Relaxed crystal structures

K3H5P4O14 (C2/c), relaxed in r2SCAN:
{"group": "C2/c", "cell": {"a": 17.19, "b": 8.939, "c": 10.949, "beta": 128.96}, "sites": [["K", "4e", 0, 0.4403, 0.25], ["K", "8f", 0.1518, 0.0546, 0.3849], ["H", "4a", 0, 0, 0], ["H", "8f", 0.1733, 0.3195, 0.0532], ["H", "8f", 0.2503, 0.0317, 0.7342], ["P", "8f", 0.0322, 0.2392, 0.9844], ["P", "8f", 0.1783, 0.3089, 0.6901], ["O", "8f", 0.0093, 0.0787, 0.9211], ["O", "8f", 0.0687, 0.2534, 0.1477], ["O", "8f", 0.0674, 0.3364, 0.6367], ["O", "8f", 0.1012, 0.3144, 0.9544], ["O", "8f", 0.1739, 0.3153, 0.5502], ["O", "8f", 0.2185, 0.1668, 0.7881], ["O", "8f", 0.2374, 0.4425, 0.8078]]}

KPHF5 (P4/nmm), relaxed in r2SCAN:
{"group": "P4/nmm", "origin": 2, "cell": {"a": 6.216, "c": 6.178}, "sites": [["K", "2a", 0.75, 0.25, 0], ["P", "2c", 0.25, 0.25, 0.2717], ["F", "2c", 0.25, 0.25, 0.0046], ["H", "2c", 0.25, 0.25, 0.4961], ["F", "8j", 0.4371, 0.4371, 0.2604]]}

Al2(HPO3)3 (P63/m), relaxed in r2SCAN:
{"group": "P6_3/m", "cell": {"a": 7.879, "c": 7.105}, "sites": [["Al", "4f", "1/3", "2/3", 0.0555], ["P", "6h", 0.3613, 0.3118, 0.25], ["O", "6h", 0.3807, 0.5175, 0.25], ["O", "12i", 0.4438, 0.2784, 0.071], ["H", "6h", 0.1613, 0.1765, 0.25]]}

LiPHF5 (P1), relaxed in r2SCAN:
{"group": "P1", "cell": {"a": 4.978, "b": 5.269, "c": 5.06, "alpha": 54.56, "beta": 57.3, "gamma": 58.56}, "sites": [["Li", "1a", 0.46, 0.55, 0.53], ["P", "1a", 0.0022, -0.0109, 0.0059], ["H", "1a", 0.8257, 0.055, 0.296], ["F", "1a", 0.3387, 0.7592, 0.116], ["F", "1a", 0.1363, 0.3077, 0.7779], ["F", "1a", 0.2099, 0.9106, 0.664], ["F", "1a", 0.6775, 0.2133, 0.8768], ["F", "1a", 0.8795, 0.6657, 0.2132]]}

MgP2H2F10 (P-1), relaxed in r2SCAN:
{"group": "P-1", "cell": {"a": 4.766, "b": 4.81, "c": 8.851, "alpha": 97.85, "beta": 76.84, "gamma": 118.86}, "sites": [["Mg", "1a", 0, 0, 0], ["P", "2i", 0.2329, 0.6772, 0.257], ["F", "2i", 0.2407, 0.3775, 0.1295], ["F", "2i", 0.575, 0.9249, 0.1328], ["F", "2i", 0.0291, 0.7165, 0.1345], ["F", "2i", 0.2291, -0.0243, 0.3539], ["F", "2i", 0.8955, 0.4314, 0.3499], ["H", "2i", 0.4272, 0.6383, 0.3378]]}

CsPHF5 (P1), relaxed in r2SCAN:
{"group": "P1", "cell": {"a": 4.86, "b": 5.114, "c": 5.195, "alpha": 95.38, "beta": 97.39, "gamma": 95.5}, "sites": [["Cs", "1a", 0.5, 0.5, 0.5], ["P", "1a", 0.0022, 0.0054, -0.0027], ["H", "1a", 0.7654, 0.8609, 0.059], ["F", "1a", 0.0938, 0.7406, 0.8403], ["F", "1a", 0.8278, 0.0743, 0.7247], ["F", "1a", 0.2782, 0.1749, 0.9284], ["F", "1a", 0.9204, 0.276, 0.1527], ["F", "1a", 0.1879, 0.9408, 0.2672]]}

LiPHF5 (P-1), relaxed in r2SCAN:
{"group": "P-1", "cell": {"a": 5.005, "b": 4.749, "c": 7.506, "alpha": 78.51, "beta": 88.01, "gamma": 89.73}, "sites": [["Li", "2i", 0.257, 0.1752, 0.7015], ["P", "2i", 0.7584, 0.6746, 0.7584], ["H", "2i", 0.7656, 0.5213, 0.9359], ["F", "2i", 0.0293, 0.5148, 0.6987], ["F", "2i", 0.9449, -0.0682, 0.8066], ["F", "2i", 0.7488, 0.8563, 0.5497], ["F", "2i", 0.4882, 0.8471, 0.8066], ["F", "2i", 0.5724, 0.4279, 0.6986]]}

LiPHF5 (P4/n), relaxed in r2SCAN:
{"group": "P4/n", "origin": 2, "cell": {"a": 6.129, "c": 5.44}, "sites": [["Li", "2a", 0.25, 0.75, 0], ["P", "2c", 0.25, 0.25, 0.2223], ["F", "2c", 0.25, 0.25, 0.9272], ["H", "2c", 0.25, 0.25, 0.4761], ["F", "8g", 0.5162, 0.2958, 0.2162]]}

LiPHF5 (P-1), relaxed in r2SCAN:
{"group": "P-1", "cell": {"a": 5.033, "b": 5.07, "c": 6.905, "alpha": 91.32, "beta": 84.74, "gamma": 94.75}, "sites": [["Li", "2i", 0.294, 0.1946, 0.7615], ["P", "2i", 0.7564, 0.7492, 0.7454], ["H", "2i", 0.9942, 0.6341, 0.6938], ["F", "2i", 0.9176, 0.033, 0.7978], ["F", "2i", 0.7545, 0.6602, 0.9722], ["F", "2i", 0.4754, 0.8845, 0.8049], ["F", "2i", 0.5794, 0.4733, 0.6966], ["F", "2i", 0.742, 0.8469, 0.5219]]}
